Relaxed crystal structures

Y2Fe2Al (Immm), relaxed in r2SCAN:
{"group": "Immm", "cell": {"a": 4.292, "b": 5.339, "c": 8.747}, "sites": [["Y", "4i", 0, 0, 0.3038], ["Fe", "4g", 0, 0.2666, 0], ["Al", "2b", 0, 0.5, 0.5]]}

Y3Co13Al2 (Cmmm), relaxed in r2SCAN:
{"group": "Cmmm", "cell": {"a": 4.931, "b": 26.341, "c": 3.954}, "sites": [["Y", "2a", 0, 0, 0], ["Y", "4i", 0, 0.3361, 0], ["Co", "2c", 0.5, 0, 0.5], ["Co", "4i", 0, 0.4482, 0], ["Co", "8q", 0.2498, 0.0816, 0.5], ["Co", "4i", 0, 0.1037, 0], ["Co", "4i", 0, 0.2286, 0], ["Co", "4f", 0.25, 0.25, 0.5], ["Al", "4j", 0, 0.1657, 0.5]]}

Y3Co13Al2 (Cmmm), relaxed in r2SCAN:
{"group": "Cmmm", "cell": {"a": 14.948, "b": 8.663, "c": 3.951}, "sites": [["Y", "2a", 0, 0, 0], ["Y", "4g", 0.3326, 0, 0], ["Co", "4i", 0, 0.3374, 0], ["Co", "8p", 0.1552, 0.1615, 0], ["Co", "2c", 0.5, 0, 0.5], ["Co", "4h", 0.164, 0, 0.5], ["Co", "8q", 0.0807, 0.2489, 0.5], ["Al", "4f", 0.25, 0.25, 0.5]]}

Y3Co6Al2 (Im-3m), relaxed in r2SCAN:
{"group": "Im-3m", "cell": {"a": 8.911}, "sites": [["Y", "12e", 0.2885, 0, 0], ["Co", "24h", 0, 0.3374, 0.3374], ["Al", "8c", 0.25, 0.25, 0.25]]}

Y5Co22Al3 (Cmmm), relaxed in r2SCAN:
{"group": "Cmmm", "cell": {"a": 25.045, "b": 8.618, "c": 3.943}, "sites": [["Y", "2a", 0, 0, 0], ["Y", "4g", 0.2009, 0, 0], ["Y", "4g", 0.4032, 0, 0], ["Co", "4i", 0, 0.3094, 0], ["Co", "8p", 0.1015, 0.1564, 0], ["Co", "8p", 0.1933, 0.3433, 0], ["Co", "4h", 0.1005, 0, 0.5], ["Co", "4h", 0.3022, 0, 0.5], ["Co", "8q", 0.05, 0.2453, 0.5], ["Co", "8q", 0.1479, 0.2524, 0.5], ["Al", "2c", 0.5, 0, 0.5], ["Al", "4f", 0.25, 0.25, 0.5]]}
